Relaxed surfaces of Hf5BN3 (P3m1)

Miller indices refer to the conventional cell with roughly a = 3.3 Å, c = 13.2 Å. A slab's termination, or an adsorbate's site, needn't be the most stable one. Unless it was free, the lattice is the bulk crystal's, which may come from another functional.

A (10-12) slab (4 B, 20 Hf and 12 N atoms), relaxed in r2SCAN with the first 14 atoms held:
36
Lattice="3.2515 0 0 0 14.3265 0 0 0 25.4878" pbc="T T F"
Hf 0 6.387 10.801
N 1.626 4.852 11.165
Hf 0 3.158 11.462
B 1.626 1.563 11.801
Hf 0 14.246 12.119
N 1.626 12.618 12.444
Hf 1.626 8.392 12.678
Hf 0 11.086 12.809
N 0 6.773 13.007
Hf 1.626 5.28 13.39
N 0 3.746 13.754
Hf 1.626 2.051 14.051
B 0 0.456 14.39
Hf 1.626 13.139 14.708
Hf 1.626 10.308 7.641
N 0 8.934 7.794
Hf 1.626 7.459 8.368
N 0 5.943 8.585
B 0 2.702 9.013
Hf 1.626 4.373 8.982
Hf 1.626 1.065 9.591
N 0 13.769 9.888
Hf 0 9.515 10.115
Hf 1.626 12.297 10.207
N 1.626 7.887 10.458
N 0 11.549 15.051
Hf 0 7.236 15.286
Hf 1.626 9.96 15.356
N 1.626 5.609 15.554
Hf 0 4.091 15.841
N 1.626 2.654 16.307
Hf 0 1.005 16.596
Hf 0 12.01 17.207
B 1.626 13.697 17.197
N 1.626 10.398 17.691
Hf 0 9.064 17.813
